Relaxed structures from a DFT study of Al vacancy in Ni5Al3 (Cmmm)

They can include metastable forms and reference structures, such as a clean host or a free molecule. Learned potentials proposed many of the starting structures, and made any amorphous part.

A periodic cell (Al47Ni80), relaxed in r2SCAN:
127
Lattice="-6.5772 7.4016 -7.4559 -6.5772 -7.4016 7.4559 6.5772 7.4016 7.4559" pbc="T T T"
Al -6.592 5.776 -5.602
Al -6.577 3.701 -3.729
Ni -3.288 3.701 -3.721
Ni -4.94 5.554 -3.731
Al -3.288 7.401 -3.722
Al -9.865 2.064 -1.87
Ni -8.048 3.696 -1.862
Ni -5.093 3.701 -1.871
Al -3.288 5.342 -1.864
Al -6.585 5.762 -1.868
Ni -4.772 7.401 -1.863
Ni -1.805 7.401 -1.863
Al -3.288 9.461 -1.864
Al -3.288 2.028 -1.822
Ni -13.137 0 -0.001
Al -9.865 0 -0.001
Ni -6.594 0 -0.001
Ni -4.917 1.827 -0.001
Ni -1.66 1.827 -0.001
Ni -11.5 1.852 -0.001
Ni -8.231 1.852 -0.001
Al -6.556 3.681 -0.001
Ni -3.288 3.691 -0.001
Al -0.02 3.681 -0.001
Ni -8.217 5.547 -0.001
Ni -4.936 5.55 -0.001
Ni -1.641 5.55 -0.001
Al -3.288 7.401 -0.001
Ni -1.641 9.252 -0.001
Al -0.02 11.122 -0.001
Ni -4.729 0 1.761
Ni -1.847 0 1.761
Al -3.288 2.028 1.821
Al -6.561 -1.625 1.854
Ni -11.336 0 1.868
Ni -8.394 0 1.868
Al -6.562 1.625 1.854
Al -0.015 1.625 1.854
Al -9.865 2.064 1.868
Ni -8.048 3.696 1.86
Ni -5.093 3.701 1.869
Ni -1.483 3.701 1.869
Ni 1.472 3.696 1.86
Al -3.288 5.342 1.862
Al -6.585 5.762 1.866
Al 0.008 5.762 1.866
Ni -4.772 7.401 1.861
Ni -1.805 7.401 1.861
Al 0.008 9.041 1.866
Al -3.288 9.461 1.862
Ni -1.483 11.102 1.869
Ni 1.472 11.106 1.86
Al -6.577 -3.701 3.727
Ni -4.923 -1.852 3.715
Ni -1.654 -1.852 3.715
Ni -8.214 -1.848 3.725
Ni -6.561 0 3.721
Al -3.288 0 3.672
Ni -0.016 0 3.721
Ni -8.214 1.847 3.725
Ni 1.638 1.847 3.725
Ni -4.923 1.852 3.715
Ni -1.654 1.852 3.715
Al -6.577 3.7 3.727
Ni -3.288 3.701 3.719
Al 0 3.7 3.727
Ni 3.289 3.7 3.735
Ni 1.655 5.549 3.739
Ni -4.94 5.554 3.729
Ni -1.637 5.554 3.729
Al -3.288 7.401 3.721
Ni 0.016 7.401 3.733
Ni -1.637 9.249 3.729
Ni 1.655 9.254 3.739
Al 3.289 7.401 3.782
Ni -8.061 -3.701 5.585
Ni -5.105 -3.705 5.594
Al -3.288 -2.063 5.585
Al -6.569 -1.64 5.588
Ni -4.749 0 5.573
Ni -1.828 0 5.573
Al -6.569 1.64 5.588
Al -0.008 1.64 5.588
Al -3.288 2.063 5.585
Ni -8.06 3.7 5.585
Ni -5.105 3.705 5.594
Ni -1.471 3.705 5.594
Ni 1.484 3.7 5.585
Al -3.288 5.337 5.586
Al 3.289 5.373 5.633
Al -6.592 5.776 5.6
Al 0.016 5.776 5.6
Ni -4.759 7.401 5.586
Ni -1.817 7.401 5.586
Al 0.016 9.026 5.6
Ni 1.848 7.401 5.693
Ni 4.73 7.401 5.693
Ni -3.288 -3.696 7.455
Ni -4.936 -1.854 7.455
Ni -6.567 0 7.455
Al -3.288 0 7.455
Ni -0.009 0 7.455
Ni -4.936 1.854 7.455
Ni -1.64 1.854 7.455
Ni 1.641 1.851 7.455
Ni -3.288 3.695 7.455
Al 0.021 3.72 7.455
Ni 3.289 3.71 7.455
Ni -4.923 5.55 7.455
Ni -1.654 5.549 7.455
Ni 1.66 5.574 7.455
Ni 4.917 5.574 7.455
Al -3.288 -2.063 9.325
Ni -4.749 0 9.337
Ni -1.828 0 9.337
Al -0.008 1.64 9.322
Al -3.288 2.063 9.325
Ni -1.471 3.705 9.316
Ni 1.484 3.7 9.325
Al -3.288 5.337 9.324
Al 3.289 5.373 9.277
Ni -1.654 -1.852 11.195
Ni -0.016 0 11.189
Ni 1.638 1.847 11.185
Ni -1.654 1.852 11.195
Ni 3.289 3.7 11.175
Al -0.015 1.625 13.056

A periodic cell (Al47Ni80), relaxed in r2SCAN:
127
Lattice="-6.5772 7.4016 -7.4559 -6.5772 -7.4016 7.4559 6.5772 7.4016 7.4559" pbc="T T T"
Al -6.582 5.743 -5.593
Ni -4.932 5.52 -3.738
Ni -6.581 7.38 -3.739
Ni -4.929 9.24 -3.731
Al -9.876 2.055 -1.859
Ni -8.079 3.711 -1.863
Ni -5.096 3.687 -1.88
Al -3.263 5.311 -1.88
Al -6.597 5.745 -1.883
Ni -4.764 7.351 -1.895
Ni -1.808 7.392 -1.865
Al -3.297 9.452 -1.876
Al -3.265 2.002 -1.808
Ni -4.932 9.183 -0.059
Ni -6.63 0.027 -0.014
Ni -3.288 0.026 -0.023
Ni -11.494 1.839 0.01
Ni -4.971 1.847 -0.017
Ni -1.591 1.831 -0.008
Ni -8.251 1.864 0.002
Al -6.58 3.695 -0.005
Ni -3.27 3.682 -0.014
Ni -4.926 5.528 -0.016
Ni -1.636 5.542 -0.008
Ni -6.575 7.373 -0.016
Al -3.288 7.381 -0.013
Ni -0.015 7.422 0.006
Ni -1.699 9.271 0.016
Al -0.038 11.107 0.014
Ni -4.811 0.014 1.843
Ni -1.779 -0.015 1.84
Al -3.282 1.99 1.781
Al -6.555 -1.618 1.861
Ni -11.33 -0.023 1.871
Ni -8.387 0 1.871
Al 0.012 1.629 1.863
Al -6.59 1.652 1.861
Al -9.871 2.064 1.875
Ni -8.065 3.71 1.867
Ni -5.086 3.688 1.861
Ni -1.478 3.688 1.861
Ni 1.478 3.709 1.867
Al -3.282 5.327 1.854
Al -6.568 5.751 1.864
Al -0.01 5.773 1.866
Ni -4.755 7.386 1.856
Ni -1.833 7.413 1.856
Al -0.026 9.054 1.865
Al -3.445 9.533 1.853
Ni -1.579 11.111 1.863
Ni 1.479 11.092 1.867
Ni -3.366 -3.676 3.72
Ni -8.167 -1.884 3.718
Ni -1.695 -1.857 3.703
Al -9.847 -0.028 3.726
Ni -6.587 0.027 3.737
Al -3.286 0.021 3.701
Ni -1.637 1.845 3.718
Ni -8.237 1.862 3.731
Ni -4.925 1.857 3.726
Al -6.579 3.7 3.73
Ni -3.272 3.674 3.712
Al 0 3.7 3.729
Ni 3.276 3.725 3.745
Ni -4.919 5.527 3.732
Ni -1.645 5.54 3.725
Ni 1.641 5.577 3.731
Ni -6.561 7.373 3.743
Al -3.288 7.38 3.725
Ni -0.031 7.422 3.722
Ni -1.709 9.272 3.7
Ni 1.639 9.265 3.723
Al -0.036 11.1 3.713
Ni -4.933 -1.769 3.765
Al 3.307 7.428 3.752
Ni -4.924 9.183 3.773
Ni -8.004 -3.714 5.538
Ni -5.096 -3.692 5.597
Al -3.301 -2.036 5.601
Al -6.564 -1.635 5.595
Ni -1.816 0.007 5.583
Ni -4.757 0.051 5.612
Al 0.01 1.633 5.579
Al -6.599 1.656 5.606
Al -3.262 2.077 5.604
Ni -8.079 3.713 5.586
Ni -5.101 3.689 5.604
Ni -1.422 3.691 5.643
Ni 1.485 3.714 5.58
Al -3.264 5.303 5.6
Al 3.279 5.435 5.645
Al -6.574 5.74 5.609
Al -0.011 5.762 5.585
Ni -4.744 7.351 5.618
Ni -1.829 7.392 5.587
Ni 1.747 7.448 5.572
Ni 4.832 7.406 5.602
Al -0.048 9.061 5.573
Ni 3.219 3.723 7.435
Ni 1.607 5.653 7.406
Al -6.577 -3.707 7.453
Ni -3.303 -3.687 7.46
Ni -1.651 -1.852 7.458
Ni -4.939 -1.828 7.466
Al -3.27 0.028 7.467
Ni -4.941 1.869 7.472
Ni -1.581 1.871 7.472
Ni -3.273 3.686 7.471
Ni -4.919 5.518 7.472
Ni -1.604 5.516 7.473
Ni 4.919 5.562 7.471
Ni -6.54 7.378 7.463
Al -3.269 7.372 7.468
Al 0.19 3.708 7.561
Al -3.294 -2.046 9.327
Ni -4.765 0.02 9.332
Ni -1.799 -0.003 9.332
Al 0.042 1.61 9.321
Al -3.266 2.062 9.328
Ni -1.431 3.69 9.322
Al -3.266 5.316 9.333
Al 3.17 5.367 9.256
Al 0.181 3.699 11.079
Ni -1.653 -1.848 11.192
Ni -1.586 1.864 11.179
Ni -3.273 3.672 11.194
Al 0.036 1.636 13.055

A periodic cell (Al47Ni80), relaxed in r2SCAN:
127
Lattice="-6.5772 7.4016 -7.4559 -6.5772 -7.4016 7.4559 6.5772 7.4016 7.4559" pbc="T T T"
Al -6.574 5.766 -5.589
Al -6.601 3.727 -3.746
Ni -4.921 5.562 -3.737
Ni -4.921 9.241 -3.737
Al -9.849 2.062 -1.86
Ni -8.062 3.716 -1.874
Ni -5.098 3.733 -1.9
Al -3.269 5.345 -1.874
Al -6.6 5.779 -1.888
Ni -4.763 7.401 -1.876
Al -3.269 9.458 -1.874
Al -3.296 2.003 -1.811
Ni -1.801 7.402 -1.849
Ni -4.984 1.88 -0.073
Ni -13.12 0 0.015
Al -9.832 0 0.012
Ni -11.491 1.841 0.015
Ni -8.191 1.85 0.013
Ni -1.646 1.814 0.015
Ni -9.853 3.694 0.007
Al -6.573 3.708 -0.012
Ni -3.297 3.694 -0.014
Al -0.016 3.675 0.015
Ni -1.645 5.544 0.004
Ni -4.938 5.554 -0.014
Al -3.293 7.402 -0.003
Ni 0.005 7.402 0.007
Ni -1.645 9.259 0.004
Al -0.017 11.128 0.015
Ni -3.419 0 0.092
Al -3.352 1.969 1.77
Al -6.441 -1.565 1.861
Ni -11.323 0 1.87
Ni -8.316 0 1.87
Ni -1.794 0 1.862
Al -6.441 1.565 1.861
Al 0.003 1.635 1.867
Al -9.841 2.057 1.873
Ni -8.035 3.692 1.865
Ni -5.097 3.686 1.859
Ni -1.522 3.678 1.86
Ni 1.491 3.691 1.868
Al -3.303 5.341 1.853
Al -6.581 5.761 1.865
Al -0.001 5.75 1.866
Ni -4.776 7.402 1.858
Ni -1.811 7.401 1.857
Al -0.001 9.053 1.866
Al -3.303 9.462 1.853
Ni -1.522 11.125 1.859
Ni 1.491 11.112 1.868
Al -3.446 0 3.625
Ni -9.848 -3.702 3.74
Ni -8.178 -1.844 3.718
Ni -1.709 -1.821 3.696
Al -9.833 0 3.725
Ni -0.002 0 3.715
Ni -8.178 1.844 3.718
Ni -1.71 1.821 3.696
Ni -9.848 3.702 3.74
Al -6.576 3.713 3.734
Ni -3.295 3.697 3.713
Al -0.024 3.675 3.71
Ni -1.653 5.546 3.711
Ni 1.649 5.537 3.726
Ni -4.932 5.553 3.731
Al -3.293 7.402 3.718
Ni -0.002 7.402 3.719
Ni -4.932 9.25 3.731
Ni -1.653 9.257 3.711
Ni 1.649 9.266 3.726
Ni -4.926 -1.906 3.767
Ni -6.528 0 3.755
Ni -4.926 1.906 3.767
Al 3.285 7.402 3.761
Ni -1.863 0 5.537
Ni -8.058 -3.718 5.597
Ni -5.101 -3.734 5.621
Al -3.299 -2.062 5.597
Al -6.57 -1.657 5.609
Ni -4.765 0 5.595
Al -0.023 1.623 5.568
Al -6.57 1.657 5.609
Al -3.299 2.063 5.597
Ni -8.058 3.718 5.597
Ni -5.101 3.734 5.621
Ni -1.484 3.686 5.582
Ni 1.479 3.668 5.556
Al -3.272 5.34 5.595
Al 3.282 5.399 5.645
Al -0.02 5.741 5.562
Al -6.576 5.777 5.608
Ni -4.744 7.401 5.6
Ni -1.819 7.401 5.574
Ni 1.755 7.402 5.6
Al -0.02 9.062 5.561
Ni 4.766 7.402 5.659
Ni -1.645 -1.849 7.45
Ni -0.013 0 7.446
Ni -1.645 1.849 7.45
Ni 1.639 1.848 7.442
Al 0.004 3.694 7.444
Ni 3.28 3.707 7.442
Ni 1.593 5.521 7.383
Ni 0.005 7.402 7.425
Ni -4.933 -1.863 7.468
Al -3.286 0 7.455
Ni -4.933 1.863 7.468
Ni -3.276 3.708 7.463
Ni -4.913 5.561 7.471
Ni -1.613 5.552 7.469
Ni 4.931 5.588 7.471
Al 3.225 5.432 9.226
Al -3.274 -2.066 9.326
Ni -4.759 0 9.33
Ni -1.82 0 9.331
Al -0.004 1.641 9.321
Al -3.274 2.066 9.326
Ni -1.458 3.71 9.321
Ni 1.48 3.716 9.316
Al -3.264 5.344 9.329
Ni -1.651 -1.843 11.201
Ni -0.007 0 11.195
Ni -1.651 1.843 11.201
Al 0.002 3.689 11.19
Ni 3.283 3.704 11.169
Al 0.001 1.624 13.064

A periodic cell (Al47Ni80), relaxed in r2SCAN:
127
Lattice="-6.5772 7.4016 -7.4559 -6.5772 -7.4016 7.4559 6.5772 7.4016 7.4559" pbc="T T T"
Al -6.575 5.781 -5.581
Al -6.585 3.717 -3.73
Ni -3.285 3.682 -3.705
Ni -4.925 5.56 -3.721
Ni -3.27 11.117 -3.702
Al -9.861 2.072 -1.868
Ni -8.066 3.714 -1.878
Ni -5.089 3.7 -1.877
Al -3.277 5.349 -1.869
Al -6.602 5.784 -1.882
Ni -4.769 7.419 -1.878
Ni -1.769 7.416 -1.868
Al -3.263 9.475 -1.869
Al -3.293 1.978 -1.796
Ni -13.117 0.013 0.011
Al -9.852 0.01 0.017
Ni -4.981 1.832 -0.013
Ni -1.625 1.831 0.002
Ni -11.49 1.861 0.016
Ni -8.216 1.857 0.007
Ni -9.848 3.703 0.011
Al -6.586 3.705 -0.025
Ni -3.297 3.692 -0.015
Al -0.014 3.685 0.015
Ni -1.644 5.543 -0.003
Ni -4.936 5.577 -0.044
Al -3.276 7.411 -0.022
Ni -1.621 9.255 -0.008
Ni -3.271 11.111 -0.016
Al -0.01 11.119 0.022
Ni -1.604 12.978 0
Ni -4.812 -0.047 1.769
Al -3.347 1.991 1.787
Ni -5.101 3.741 1.793
Al -3.299 5.346 1.842
Ni -4.762 7.413 1.84
Al -3.285 9.468 1.844
Al -6.59 -1.655 1.852
Ni -11.324 0.018 1.887
Ni -8.367 0.016 1.879
Ni -1.807 0.012 1.862
Al -6.523 1.643 1.881
Al -0.001 1.639 1.872
Al -9.841 2.082 1.887
Ni -8.003 3.699 1.892
Ni -1.524 3.675 1.869
Ni 1.482 3.693 1.883
Al -0.011 5.746 1.874
Al -6.569 5.77 1.858
Ni -1.813 7.399 1.852
Al 0.002 9.042 1.872
Ni -1.492 11.119 1.869
Ni 1.484 11.105 1.878
Ni -4.939 -1.861 3.711
Ni -8.209 -1.848 3.734
Ni -1.68 -1.821 3.71
Al -9.84 0.017 3.739
Ni -6.516 0.015 3.724
Al -3.426 0.044 3.687
Ni -0.007 0.014 3.723
Ni -1.713 1.834 3.71
Ni -8.162 1.868 3.735
Ni 1.653 1.859 3.735
Al -6.448 3.668 3.727
Ni -3.371 3.652 3.7
Al -0.024 3.684 3.727
Ni -8.192 5.542 3.74
Ni -1.677 5.528 3.716
Ni 1.643 5.542 3.74
Ni -4.914 5.562 3.717
Ni -6.556 7.407 3.727
Al -3.29 7.408 3.713
Ni -0.022 7.392 3.727
Ni 1.644 9.244 3.74
Ni -4.923 9.261 3.717
Ni -1.653 9.261 3.716
Al 3.295 7.387 3.765
Ni -8.062 -3.713 5.592
Ni -5.097 -3.701 5.6
Al -3.295 -2.062 5.588
Al -6.568 -1.654 5.597
Ni -4.754 -0.055 5.644
Ni -1.875 0.014 5.55
Al -6.504 1.642 5.573
Al -0.026 1.635 5.577
Al -3.366 2.052 5.568
Ni -8.008 3.704 5.568
Ni -1.525 3.673 5.577
Ni 1.486 3.695 5.575
Al -3.297 5.339 5.588
Al -0.038 5.74 5.579
Al -6.545 5.767 5.598
Ni -4.742 7.412 5.596
Ni -1.833 7.399 5.584
Ni 1.739 7.389 5.591
Ni 4.84 7.401 5.598
Al -0.025 9.046 5.581
Ni -5.103 3.746 5.656
Al 3.308 5.402 5.654
Ni -0.018 0.012 7.442
Ni -1.666 1.851 7.449
Ni 1.645 1.858 7.436
Al -0.014 3.696 7.436
Ni 1.602 5.538 7.414
Ni -0.047 7.389 7.443
Ni 3.289 7.392 7.417
Ni -4.933 -1.881 7.494
Ni -1.642 -1.846 7.455
Ni -6.568 -0.012 7.464
Al -3.283 -0.009 7.477
Ni -4.937 1.847 7.465
Ni -3.298 3.698 7.465
Ni -1.665 5.54 7.455
Ni -4.915 5.575 7.494
Al 3.281 5.407 9.234
Al -3.267 -2.076 9.34
Ni -4.763 -0.012 9.344
Ni -1.813 -0.002 9.34
Al -0.004 1.642 9.312
Al -3.292 2.054 9.334
Ni -1.481 3.693 9.32
Ni 1.482 3.703 9.302
Al -3.277 5.343 9.341
Ni -1.646 1.843 11.196
Al 0.003 3.694 11.181
Ni 3.283 3.721 11.158
Al 0.023 1.647 13.054

A periodic cell (Al47Ni80), relaxed in r2SCAN:
127
Lattice="-6.5772 7.4016 -7.4559 -6.5772 -7.4016 7.4559 6.5772 7.4016 7.4559" pbc="T T T"
Al -6.589 5.759 -5.604
Ni -8.237 5.532 -3.754
Ni -4.927 9.218 -3.768
Ni -4.929 5.549 -3.746
Ni -6.584 7.39 -3.743
Al -9.856 2.057 -1.864
Al -3.3 2.055 -1.858
Ni -8.048 3.696 -1.867
Ni -5.101 3.709 -1.881
Al -3.28 5.339 -1.874
Al -6.591 5.762 -1.885
Ni -4.755 7.387 -1.879
Ni -1.822 7.405 -1.861
Al -3.301 9.465 -1.862
Ni -11.5 1.834 -0.002
Ni -8.207 1.841 -0.007
Ni -1.694 1.813 0.004
Ni -4.93 1.857 0.004
Ni -9.861 3.698 -0.001
Al -6.57 3.705 -0.004
Ni -3.295 3.703 0.003
Al -0.016 3.677 -0.001
Ni -4.935 5.549 -0.005
Ni -1.643 5.548 0.001
Ni -8.219 5.551 -0.001
Ni -6.572 7.395 -0.003
Al -3.291 7.393 0.003
Ni -0.01 7.416 0
Ni -4.919 9.235 0.002
Ni -1.682 9.278 0.006
Al -0.025 11.115 0.009
Ni -0.006 14.791 -0.001
Al -6.473 -1.651 1.836
Ni -11.341 -0.017 1.846
Ni -1.807 -0.005 1.826
Al -0.014 1.624 1.849
Ni 1.478 3.687 1.85
Ni 1.491 11.114 1.847
Ni -8.336 -0.025 1.853
Al -6.593 1.674 1.874
Al -9.849 2.045 1.852
Al -3.297 2.053 1.869
Ni -8.051 3.705 1.865
Ni -5.103 3.708 1.879
Ni -1.488 3.693 1.856
Al -3.288 5.341 1.873
Al -6.578 5.762 1.871
Al 0 5.762 1.854
Ni -4.763 7.391 1.879
Ni -1.814 7.405 1.867
Al -0.023 9.067 1.854
Al -3.298 9.452 1.876
Ni -1.568 11.162 1.854
Ni -4.837 0.093 1.96
Al -6.584 -3.718 3.748
Ni -3.298 -3.688 3.723
Ni -8.191 -1.85 3.715
Ni -4.953 -1.865 3.747
Al -3.279 -0.058 3.693
Al -9.847 -0.01 3.71
Ni -6.586 0.014 3.747
Ni -1.654 1.838 3.722
Ni -8.23 1.855 3.735
Al -6.587 3.71 3.749
Ni -3.27 3.711 3.738
Al -0.013 3.685 3.703
Ni 1.637 5.549 3.714
Ni -4.936 5.55 3.748
Ni -1.617 5.554 3.733
Al -3.276 7.39 3.744
Ni 0.009 7.415 3.717
Ni -1.65 9.257 3.726
Ni 1.651 9.281 3.687
Al -0.013 11.107 3.702
Ni -4.928 1.88 3.768
Ni -4.93 9.223 3.763
Ni 1.462 3.646 5.521
Ni 1.831 7.447 5.536
Ni -8.064 -3.713 5.598
Ni -5.103 -3.717 5.609
Al -3.29 -2.065 5.595
Al -6.576 -1.637 5.599
Ni -4.755 0.012 5.59
Ni -1.823 0.001 5.583
Al 0.007 1.62 5.581
Al -6.589 1.651 5.607
Al -3.268 2.073 5.594
Ni -8.087 3.714 5.602
Ni -5.1 3.715 5.611
Ni -1.419 3.706 5.616
Al -3.26 5.331 5.601
Al 3.221 5.329 5.593
Al -6.612 5.771 5.612
Al 0.076 5.761 5.611
Ni -4.762 7.383 5.605
Ni -1.774 7.386 5.597
Al 0.015 9.049 5.58
Ni 4.681 7.381 5.651
Ni -4.94 -1.85 7.454
Al -3.283 0.01 7.452
Ni -4.931 1.865 7.458
Ni -1.613 1.865 7.454
Ni -3.266 3.709 7.452
Al 0.133 3.726 7.46
Ni 3.199 3.757 7.472
Ni -4.928 5.548 7.454
Ni -1.574 5.538 7.458
Ni 4.877 5.544 7.477
Al 3.092 7.232 7.534
Al -3.26 7.384 7.454
Ni 0.068 7.389 7.451
Al -3.293 -2.059 9.311
Ni -4.769 0.014 9.309
Ni -1.804 0.004 9.311
Al 0.018 1.641 9.328
Al -3.262 2.078 9.307
Ni -1.427 3.712 9.295
Al -3.262 5.334 9.309
Ni 3.179 5.456 9.31
Ni 1.504 3.683 9.392
Ni -3.299 -3.71 11.17
Ni -1.664 -1.856 11.188
Al -3.277 0.004 11.166
Ni -0.021 -0.013 11.199
Ni -1.647 1.846 11.187
Ni -3.27 3.708 11.174
Al -0.027 1.607 13.063

A periodic cell (Al47Ni80), relaxed in r2SCAN:
127
Lattice="-6.5772 7.4016 -7.4559 -6.5772 -7.4016 7.4559 6.5772 7.4016 7.4559" pbc="T T T"
Al -6.559 5.748 -5.591
Ni -3.288 3.697 -3.724
Ni -8.221 5.501 -3.749
Ni -4.922 5.551 -3.729
Ni -6.572 7.396 -3.728
Al -3.288 7.409 -3.726
Al -9.865 2.122 -1.901
Ni -5.09 3.696 -1.866
Al -3.288 5.344 -1.859
Al -6.579 5.758 -1.877
Ni -4.759 7.404 -1.86
Ni -1.817 7.404 -1.861
Al -3.288 9.481 -1.853
Al -3.288 2.045 -1.85
Ni -8.015 3.697 -1.835
Ni -13.142 0.003 -0.003
Al -9.865 0.017 -0.009
Ni -6.588 0.003 -0.003
Ni -4.917 1.834 0.006
Ni -1.659 1.834 0.006
Ni -8.22 1.86 -0.004
Al -6.545 3.698 0.01
Ni -3.288 3.7 0.008
Al -0.03 3.698 0.01
Ni -8.21 5.543 -0.005
Ni -4.928 5.559 0.001
Ni -1.648 5.559 0.001
Al -3.288 7.419 0.009
Ni -1.649 9.264 0.004
Ni -1.617 12.937 0.009
Ni -1.498 11.149 1.838
Al -6.594 -1.654 1.864
Ni -11.341 0.004 1.861
Ni -8.389 0.004 1.861
Ni -4.833 0 1.863
Ni -1.743 0 1.863
Al -6.583 1.649 1.864
Al 0.007 1.649 1.865
Al -3.288 2.038 1.864
Al -9.865 2.07 1.861
Ni -8.049 3.704 1.861
Ni -5.088 3.7 1.873
Ni -1.488 3.7 1.873
Ni 1.473 3.703 1.861
Al -3.288 5.354 1.865
Al -6.569 5.767 1.864
Al -0.007 5.767 1.864
Ni -4.765 7.421 1.867
Ni -1.81 7.421 1.867
Al -0.008 9.059 1.866
Al -3.288 9.523 1.901
Ni 1.5 11.097 1.863
Ni -8.231 -1.851 3.727
Ni -4.931 -1.9 3.707
Al -3.288 -0.097 3.66
Ni -6.581 -0.006 3.727
Ni -4.917 1.833 3.723
Ni -1.659 1.833 3.723
Ni -8.221 1.852 3.73
Ni 1.645 1.852 3.73
Al -6.567 3.698 3.728
Ni -3.288 3.7 3.725
Al -0.008 3.698 3.728
Ni 3.289 3.702 3.728
Ni -8.216 5.548 3.727
Ni 1.64 5.548 3.727
Ni -4.928 5.56 3.729
Ni -1.648 5.56 3.729
Al -3.288 7.429 3.725
Ni 0.003 7.405 3.727
Al 3.289 7.389 3.729
Ni 1.659 9.245 3.725
Ni -1.667 9.278 3.729
Al 0.002 11.093 3.721
Al -3.288 -2.125 5.539
Ni -8.063 -3.705 5.59
Ni -5.138 -3.704 5.621
Al -6.574 -1.643 5.579
Ni -4.745 -0.023 5.568
Ni -1.831 -0.023 5.568
Al -6.566 1.628 5.59
Al -0.009 1.628 5.59
Al -3.288 2.037 5.576
Ni -8.042 3.698 5.59
Ni -5.092 3.695 5.584
Ni -1.484 3.695 5.585
Ni 1.467 3.699 5.59
Al -3.288 5.349 5.587
Al 3.289 5.332 5.597
Al -6.575 5.768 5.594
Al -0.001 5.768 5.594
Ni -4.76 7.418 5.586
Ni -1.816 7.418 5.586
Ni 1.83 7.394 5.608
Ni 4.749 7.394 5.608
Al 0.011 9.04 5.587
Ni -3.288 -3.694 7.437
Al -3.288 -0.027 7.442
Ni -3.288 3.696 7.444
Ni -4.933 -5.541 7.452
Ni -4.942 -1.858 7.451
Ni -6.576 0.001 7.453
Ni 0 0.001 7.453
Ni -4.922 1.838 7.451
Ni -1.653 1.839 7.451
Ni 1.65 1.862 7.46
Al -6.559 3.693 7.455
Al -0.017 3.693 7.455
Ni 3.289 3.734 7.481
Ni 1.619 5.535 7.465
Ni -4.925 5.555 7.45
Ni -1.651 5.554 7.45
Al 3.289 7.317 7.523
Al -3.288 -2.064 9.316
Ni -4.766 -0.003 9.315
Ni -1.809 -0.003 9.315
Al 0.009 1.658 9.322
Al -3.288 2.046 9.313
Ni -1.499 3.696 9.319
Ni 1.5 3.747 9.294
Al -3.288 5.348 9.314
Ni 3.289 5.431 9.326
Ni -0.001 0.004 11.183
Ni -1.657 1.843 11.181
Ni 1.669 1.877 11.185
Al -0.001 3.691 11.176
Al -0.009 1.638 13.043

A periodic cell (Al47Ni80), relaxed in r2SCAN:
127
Lattice="-6.5772 7.4016 -7.4559 -6.5772 -7.4016 7.4559 6.5772 7.4016 7.4559" pbc="T T T"
Al -6.573 5.769 -5.583
Al -6.583 3.712 -3.715
Ni -3.297 3.674 -3.701
Ni -4.92 5.546 -3.72
Ni -6.555 7.401 -3.73
Al -3.298 7.401 -3.716
Ni -4.92 9.256 -3.721
Al -9.869 2.06 -1.881
Ni -8.068 3.704 -1.861
Ni -5.093 3.703 -1.853
Al -3.292 5.344 -1.853
Al -6.595 5.774 -1.873
Ni -4.768 7.401 -1.85
Ni -1.803 7.401 -1.864
Al -3.292 9.459 -1.853
Al -3.298 1.99 -1.768
Ni -13.128 0 0.007
Ni -1.598 1.84 -0.001
Ni -11.505 1.852 -0.003
Ni -8.245 1.858 -0.011
Al -6.587 3.715 0.001
Ni -3.277 3.708 -0.006
Ni -4.939 5.559 0
Ni -1.619 5.559 -0.018
Al -3.277 7.402 0.003
Ni -1.619 9.244 -0.018
Ni -3.277 11.095 -0.006
Ni -1.599 12.963 0
Ni -6.59 0 0.088
Ni -3.298 0 0.118
Ni -4.959 1.851 0.07
Al -3.183 2.097 1.817
Al -6.687 -1.724 1.87
Ni -11.323 0 1.864
Ni -8.431 0 1.864
Al 0.004 1.633 1.873
Al -6.687 1.724 1.87
Al -9.874 2.078 1.867
Ni -8.087 3.741 1.865
Ni -5.088 3.72 1.854
Ni -1.433 3.739 1.854
Ni 1.467 3.703 1.867
Al -3.271 5.345 1.855
Al -6.599 5.779 1.86
Al 0.03 5.776 1.861
Ni -4.77 7.401 1.858
Ni -1.788 7.401 1.86
Al 0.03 9.027 1.861
Al -3.27 9.458 1.855
Ni -1.433 11.064 1.854
Ni 1.467 11.099 1.867
Al -4.712 0 2.045
Ni -1.804 0 1.96
Ni -4.907 -1.87 3.645
Ni -4.907 1.87 3.645
Ni -8.25 -1.862 3.743
Ni -1.65 -1.834 3.719
Ni -6.594 0 3.656
Ni -1.651 1.834 3.719
Ni -8.25 1.862 3.743
Al -6.58 3.713 3.721
Ni -3.274 3.695 3.708
Al -0.006 3.689 3.741
Ni -4.93 5.555 3.712
Ni -1.629 5.556 3.73
Al -3.277 7.401 3.716
Ni 0.017 7.401 3.749
Ni -4.929 9.247 3.712
Ni -1.629 9.247 3.73
Ni -3.274 11.108 3.708
Ni 3.28 3.727 3.755
Ni 1.645 5.552 3.758
Al 3.268 7.401 3.774
Ni 1.645 9.251 3.758
Ni -4.717 0 5.42
Al -3.293 -2.026 5.524
Al -6.547 -1.626 5.545
Ni -1.85 0 5.474
Al -6.547 1.626 5.545
Al -3.293 2.026 5.524
Ni -8.062 -3.708 5.586
Ni -5.088 -3.702 5.573
Al -0.018 1.628 5.583
Ni -8.062 3.708 5.586
Ni -5.088 3.702 5.574
Ni -1.491 3.697 5.594
Ni 1.484 3.698 5.603
Al -3.292 5.341 5.575
Al -6.569 5.762 5.585
Al 0.004 5.76 5.625
Ni -4.763 7.401 5.574
Ni -1.805 7.401 5.59
Ni 4.789 7.402 5.639
Al 0.005 9.043 5.625
Al 3.28 5.411 5.688
Ni 1.782 7.401 5.671
Al -6.564 -3.7 7.436
Ni -3.299 -3.69 7.439
Ni -4.925 -1.85 7.418
Ni -1.671 -1.843 7.437
Ni -6.548 0 7.426
Al -3.307 0 7.379
Ni -0.028 0 7.445
Ni -4.926 1.85 7.418
Ni -1.671 1.843 7.437
Al -6.565 3.7 7.436
Ni -3.299 3.69 7.439
Ni -1.667 5.543 7.445
Al -3.298 7.401 7.443
Ni 1.638 1.842 7.456
Al -0.01 3.686 7.457
Ni -4.928 5.549 7.453
Ni 1.619 5.55 7.526
Al -3.316 -2.047 9.317
Ni -4.738 0 9.308
Ni -1.86 0 9.31
Al -0.022 1.622 9.316
Al -3.316 2.047 9.317
Ni -1.51 3.661 9.321
Ni 1.489 3.681 9.31
Al -3.297 5.323 9.323
Al 3.393 5.304 9.273
Ni -1.667 -1.837 11.198
Ni -0.013 0 11.185
Ni -1.667 1.837 11.198
Al -0.002 3.688 11.177
Al 0.008 1.639 13.041
